Relaxed surfaces of CuAgSb2Li4 (I-42d)

Miller indices refer to the conventional cell with roughly a = 6.4 Å, c = 12.8 Å. A slab's termination, or an adsorbate's site, needn't be the most stable one. Unless it was free, the lattice is the bulk crystal's, which may come from another functional.

A (112) slab (6 Ag, 6 Cu, 24 Li and 12 Sb atoms), relaxed in r2SCAN+rVV10 with the first 20 atoms held:
48
Lattice="7.853 0 0 0 9.1123 0 0 0 25.5328" pbc="T T F"
Li 5.284 0.095 10.755
Li 1.358 2.183 10.755
Li 5.174 4.461 10.911
Li 1.247 6.93 10.911
Li 2.492 4.556 11.681
Li 6.419 6.834 11.681
Li 2.717 0 11.841
Li 6.644 2.278 11.841
Sb 3.965 2.377 12.608
Sb 0.038 9.013 12.608
Sb 7.776 4.655 12.769
Sb 3.85 6.735 12.769
Ag 5.21 0 13.616
Ag 1.283 2.278 13.616
Cu 5.21 4.556 13.616
Cu 1.283 6.834 13.616
Li 2.641 4.652 14.466
Li 6.567 6.739 14.466
Li 6.457 2.374 14.622
Li 2.53 9.017 14.622
Li 3.901 2.257 7.643
Li 1.003 2.274 8.065
Li 1.459 6.816 8.119
Li 5.243 8.894 8.058
Li 5.417 4.738 8.163
Sb 2.706 4.4 8.903
Sb 2.591 0.133 9.015
Sb 6.368 2.193 9.043
Sb 6.701 6.929 9.004
Cu 0.004 0.061 9.764
Ag 0.014 4.503 9.842
Ag 3.955 6.832 9.822
Cu 3.894 2.261 10.074
Li 7.722 0.041 15.388
Li 3.788 2.249 15.372
Li 0.073 4.539 15.487
Li 3.948 6.838 15.765
Sb 5.265 4.416 16.512
Sb 1.289 6.95 16.558
Sb 5.132 0.095 16.721
Sb 1.211 2.202 16.926
Cu 2.573 0.034 17.063
Cu 6.506 2.225 17.07
Ag 2.573 4.583 17.092
Ag 6.456 6.829 17.075
Li 3.919 2.27 18.082
Li 7.728 4.5 18.112
Li 7.77 9.089 18.1

A (110) slab (6 Ag, 6 Cu, 24 Li and 12 Sb atoms), relaxed in r2SCAN+rVV10:
48
Lattice="7.853 0 0 -2.5662 7.4219 0 0 0 25.9881" pbc="T T F"
Li 1.607 1.673 7.119
Sb -1.211 6.402 7.051
Li 4.13 5.532 7.185
Li 6.495 1.158 7.343
Sb 4.015 2.867 7.339
Li 1.256 4.655 7.464
Ag 3.819 0.106 7.608
Cu 6.369 3.928 7.693
Sb 0.106 2.792 9.394
Ag -2.502 7.349 9.503
Li 5.277 1.814 9.606
Cu 2.643 3.628 9.599
Li -0.13 5.624 9.55
Sb 2.676 6.351 9.646
Li 2.593 1.018 9.744
Li 5.036 4.584 9.659
Li 1.416 4.695 11.727
Li 1.21 1.924 11.841
Sb 3.887 2.69 11.809
Ag -1.269 3.694 11.81
Li 6.522 0.826 11.91
Li 4.088 5.489 11.929
Sb -1.187 6.564 11.948
Cu 1.395 7.399 11.85
Sb 2.74 6.564 14.04
Li 2.596 0.826 14.079
Li 5.136 1.924 14.148
Li 0.161 5.489 14.059
Cu -2.531 7.399 14.138
Sb -0.04 2.69 14.179
Ag 2.658 3.694 14.178
Li 5.342 4.695 14.261
Li 6.52 1.018 16.244
Li 1.11 4.584 16.329
Sb -1.251 6.351 16.342
Li 1.35 1.814 16.382
Cu 6.569 3.628 16.389
Li 3.797 5.624 16.438
Ag 1.425 7.349 16.486
Sb 4.032 2.792 16.594
Cu 2.443 3.928 18.295
Ag 7.745 0.106 18.38
Li 5.182 4.655 18.524
Li 2.568 1.158 18.645
Sb 0.089 2.867 18.649
Li 0.204 5.532 18.804
Li 5.534 1.673 18.869
Sb 2.716 6.402 18.937

A (112) slab (6 Ag, 6 Cu, 24 Li and 12 Sb atoms), relaxed in r2SCAN+rVV10 with the first 16 atoms held:
48
Lattice="7.853 0 0 0 9.1123 0 0 0 24.7632" pbc="T T F"
Li 2.492 4.556 10.911
Li 6.419 6.834 10.911
Li 2.717 0 11.071
Li 6.644 2.278 11.071
Sb 3.965 2.377 11.838
Sb 0.038 9.013 11.838
Sb 7.776 4.655 11.999
Sb 3.85 6.735 11.999
Ag 5.21 0 12.847
Ag 1.283 2.278 12.847
Cu 5.21 4.556 12.847
Cu 1.283 6.834 12.847
Li 2.641 4.652 13.697
Li 6.567 6.739 13.697
Li 6.457 2.374 13.852
Li 2.53 9.017 13.852
Li 5.136 0.026 7.158
Li 1.21 2.252 7.158
Li 5.347 4.6 7.236
Li 1.42 6.79 7.236
Sb 2.696 4.425 8.164
Sb 6.622 6.965 8.164
Sb 2.565 0.065 8.284
Sb 6.492 2.213 8.284
Cu 0.005 0.052 8.948
Cu 3.931 2.226 8.948
Ag 0.01 4.574 9.02
Ag 3.937 6.816 9.02
Li 5.296 0.076 9.843
Li 1.369 2.202 9.843
Li 5.165 4.419 9.938
Li 1.239 6.972 9.938
Li 7.713 0.027 14.642
Li 3.787 2.251 14.642
Li 0.063 4.55 14.742
Li 3.99 6.84 14.742
Sb 5.253 4.434 15.861
Sb 1.327 6.956 15.861
Sb 5.118 0.079 16.074
Sb 1.192 2.199 16.074
Cu 2.567 0.054 16.355
Cu 6.493 2.224 16.355
Ag 2.555 4.561 16.408
Ag 6.482 6.829 16.408
Li 7.811 0.001 17.413
Li 3.885 2.277 17.413
Li 7.743 4.467 17.441
Li 3.816 6.923 17.441

A (102) slab (10 Ag, 10 Cu, 40 Li and 20 Sb atoms), relaxed in r2SCAN+rVV10:
80
Lattice="6.4434 0 0 0 18.1581 0 0 0 23.6758" pbc="T T F"
Sb 1.73 4.695 7.033
Li 0.276 15.77 6.991
Li 0.257 2.438 7.127
Sb 1.823 9.086 7.082
Li 0.294 11.244 7.063
Sb 1.456 0.015 7.295
Li 4.665 4.72 7.331
Sb 1.653 13.504 7.307
Li 0.277 6.916 7.384
Li 4.64 9.083 7.436
Li 4.712 13.54 7.478
Li 4.94 18.156 7.497
Ag 3.019 2.299 7.567
Ag 3.031 15.904 7.567
Cu 2.953 6.865 7.704
Cu 2.976 11.309 7.736
Sb 4.925 11.427 9.437
Li 3.144 4.449 9.479
Ag 0.109 4.548 9.477
Ag 0.124 9.069 9.481
Cu 0.038 13.659 9.541
Sb 5.004 15.883 9.496
Li 3.164 18.098 9.508
Sb 4.932 2.175 9.569
Sb 4.772 6.816 9.551
Li 3.106 9.186 9.568
Li 1.43 15.884 9.636
Li 1.476 2.141 9.689
Li 1.438 11.503 9.652
Li 3.159 13.661 9.655
Cu 0.057 18.117 9.666
Li 1.7 6.786 9.827
Cu 3.275 2.282 11.718
Sb 1.655 0.087 11.785
Li 4.811 0.09 11.823
Sb 1.762 4.523 11.838
Li 4.745 4.523 11.838
Li 6.405 6.707 11.792
Li 6.397 11.201 11.809
Ag 3.272 11.345 11.845
Sb 1.463 13.602 11.838
Li 4.979 13.602 11.838
Ag 3.272 15.859 11.83
Li 6.405 2.339 11.884
Sb 1.655 8.959 11.891
Li 4.811 8.956 11.852
Li 6.397 16.003 11.867
Cu 3.275 6.763 11.958
Li 1.7 2.26 13.849
Li 1.476 6.905 13.987
Cu 0.057 9.087 14.01
Li 1.43 11.32 14.04
Li 3.159 13.542 14.021
Li 1.438 15.701 14.024
Sb 4.772 2.23 14.125
Sb 4.932 6.87 14.107
Cu 0.038 13.545 14.135
Li 3.106 18.017 14.108
Ag 0.109 4.498 14.198
Li 3.144 4.597 14.197
Li 3.164 9.106 14.168
Sb 5.004 11.321 14.18
Sb 4.925 15.776 14.238
Ag 0.124 18.135 14.195
Cu 2.976 15.895 15.939
Cu 2.953 2.181 15.972
Ag 3.019 6.747 16.108
Ag 3.031 11.299 16.109
Li 4.94 9.047 16.179
Li 4.712 13.664 16.197
Li 4.64 18.121 16.24
Li 0.277 2.129 16.292
Li 4.665 4.326 16.345
Sb 1.456 9.031 16.381
Sb 1.653 13.699 16.368
Li 0.257 6.608 16.549
Sb 1.73 4.35 16.643
Li 0.294 15.96 16.613
Sb 1.823 18.117 16.594
Li 0.276 11.434 16.685

A (111) slab (10 Ag, 10 Cu, 40 Li and 20 Sb atoms), relaxed in r2SCAN+rVV10 with the first 30 atoms held:
80
Lattice="9.1123 0 0 -4.5562 13.5796 0 0 0 26.0233" pbc="T T F"
Li 4.556 1.614 10.912
Sb 2.179 3.024 11.309
Li -0.095 9.812 11.312
Sb 6.933 2.957 11.495
Li 4.652 9.748 11.492
Cu 0 4.497 11.939
Ag 4.556 4.497 11.939
Li 2.278 11.156 11.892
Li -2.278 11.417 11.985
Li 6.93 6.035 12.385
Sb 0.099 12.826 12.382
Li 2.183 5.971 12.565
Sb 4.457 12.76 12.568
Ag 2.278 0.72 13.012
Cu 6.834 0.72 13.012
Li 4.556 7.379 12.965
Li 0 7.64 13.058
Li -0.095 2.258 13.458
Sb -2.377 9.049 13.455
Li 4.652 2.194 13.638
Sb 2.377 8.983 13.641
Li 2.278 3.602 14.038
Li 6.834 3.863 14.131
Ag 0 10.522 14.085
Cu 4.556 10.522 14.085
Sb 0.099 5.272 14.528
Li 2.374 12.061 14.531
Sb 4.457 5.206 14.714
Li -2.374 11.997 14.711
Li 0 13.405 15.111
Li -0.016 11.506 7.547
Li -2.523 12.936 7.617
Li 2.46 13.1 7.59
Sb 0.061 1.072 7.94
Sb 4.432 0.68 8.218
Li -2.253 7.658 8.604
Li 4.41 9.273 8.736
Li 0.31 8.865 8.792
Ag 6.78 1.979 8.919
Cu 2.236 1.852 8.996
Sb 2.177 10.709 9.111
Li 4.369 3.525 9.169
Sb -2.138 10.475 9.198
Li 0.065 3.548 9.371
Ag 4.597 12.158 9.651
Li 2.279 5.554 9.838
Li 6.784 5.116 9.9
Cu 0.025 12.047 9.937
Sb 4.677 6.798 10.138
Sb -0.132 6.675 10.323
Li -2.106 13.386 10.328
Li 2.193 13.386 10.416
Li 0.024 1.266 10.76
Ag 2.283 8.324 10.852
Cu -2.26 8.298 10.986
Cu 2.307 6.712 15.098
Ag -2.268 6.819 15.226
Li 0.016 0.114 15.562
Li 0.504 8.402 15.636
Li 4.237 8.383 15.573
Sb 6.712 1.575 15.755
Cu 4.507 2.924 15.925
Sb 2.38 1.489 15.996
Ag 0.015 2.925 15.99
Li -2.223 9.481 16.171
Li 2.316 4.556 16.644
Li 6.738 4.48 16.756
Sb 4.666 11.252 16.778
Cu -2.258 12.643 17
Ag 2.289 12.683 17
Sb -0.093 11.247 17.074
Li -0.025 6.112 17.234
Li 4.564 6.172 17.434
Li 4.529 0.625 17.646
Sb 2.203 7.371 17.75
Cu -0.062 8.741 17.931
Li 2.279 10.115 17.939
Ag 4.619 8.772 18.031
Sb -2.186 7.317 18.118
Li -2.261 10.289 18.677
